Relaxed structures from a DFT study of the reaction Al (adatom) + Ga (top layer) → Al (top layer) + Ga (adatom) (an adatom's exchange into the top layer) on clean GaN(11-20)

They can include metastable forms and reference structures, such as a clean host or a free molecule. Learned potentials proposed many of the starting structures, and made any amorphous part.

A slab (AlGa40H16N40, net moment 1 μB), relaxed in r2SCAN+rVV10 with the first 32 atoms held:
97
Lattice="11.0051 0 0 0 10.3482 0 0 0 22.5" pbc="T T F"
H 3.844 2.071 6
H 9.347 2.071 6
H 1.658 4.658 6
H 7.161 4.658 6
H 3.844 7.245 6
H 9.347 7.245 6
H 1.658 9.832 6
H 7.161 9.832 6
H 1.394 2.281 6.458
H 6.897 2.281 6.458
H 4.109 4.868 6.458
H 9.611 4.868 6.458
H 1.394 7.455 6.458
H 6.897 7.455 6.458
H 4.109 10.042 6.458
H 9.611 10.042 6.458
Ga 0.917 0 7.284
Ga 6.42 0 7.284
N 0.917 1.949 7.284
N 6.42 1.949 7.284
Ga 4.585 2.587 7.284
Ga 10.088 2.587 7.284
N 4.585 4.536 7.284
N 10.088 4.536 7.284
Ga 0.917 5.174 7.284
Ga 6.42 5.174 7.284
N 0.917 7.123 7.284
N 6.42 7.123 7.284
Ga 4.585 7.761 7.284
Ga 10.088 7.761 7.284
N 4.585 9.71 7.284
N 10.088 9.71 7.284
Ga 3.648 0.024 8.87
Ga 9.151 0.029 8.87
N 3.689 1.971 8.89
N 9.19 1.975 8.892
Ga 1.858 2.608 8.871
Ga 7.358 2.614 8.872
N 1.819 4.556 8.888
N 7.317 4.56 8.892
Ga 3.65 5.204 8.871
Ga 9.146 5.199 8.869
N 3.69 7.15 8.897
N 9.185 7.145 8.89
Ga 1.861 7.794 8.858
Ga 7.355 7.79 8.872
N 1.812 9.737 8.897
N 7.322 9.735 8.888
Ga 0.897 5.183 10.448
N 0.911 7.137 10.436
N 4.582 9.74 10.444
Ga 0.9 0.036 10.481
Ga 6.419 0.029 10.461
N 0.933 1.984 10.46
N 6.443 1.982 10.461
Ga 4.602 2.614 10.457
Ga 10.099 2.612 10.464
N 4.574 4.566 10.453
N 10.063 4.566 10.461
Ga 6.411 5.204 10.465
N 6.45 7.154 10.467
Ga 4.615 7.792 10.477
Ga 10.08 7.798 10.456
N 10.071 9.743 10.455
Ga 1.867 7.791 11.984
Ga 3.661 0.016 12.079
Ga 9.185 0.024 12.119
N 3.67 1.966 12.06
N 9.177 1.972 12.078
Ga 1.847 2.58 12.115
Ga 7.358 2.611 12.108
N 1.836 4.55 12.064
N 7.335 4.561 12.081
Ga 3.659 5.194 12.091
Ga 9.152 5.195 12.104
N 3.666 7.137 12.059
N 9.189 7.147 12.103
Ga 7.333 7.789 12.128
N 1.839 9.724 12.062
N 7.356 9.732 12.066
Ga 6.249 0.144 13.429
Ga 4.766 2.721 13.442
Ga 10.291 2.716 13.446
Ga 0.758 5.298 13.429
Al 10.246 7.911 13.398
Ga 6.225 5.329 13.455
N 4.562 4.533 13.645
N 0.912 7.16 13.638
Ga 4.66 7.872 13.603
N 4.584 9.732 13.614
N 10.11 9.661 13.612
Ga 0.837 0.065 13.651
N 0.936 1.927 13.659
N 6.44 1.957 13.653
N 10.095 4.545 13.652
N 6.392 7.138 13.657
Ga 2.168 8.32 14.86
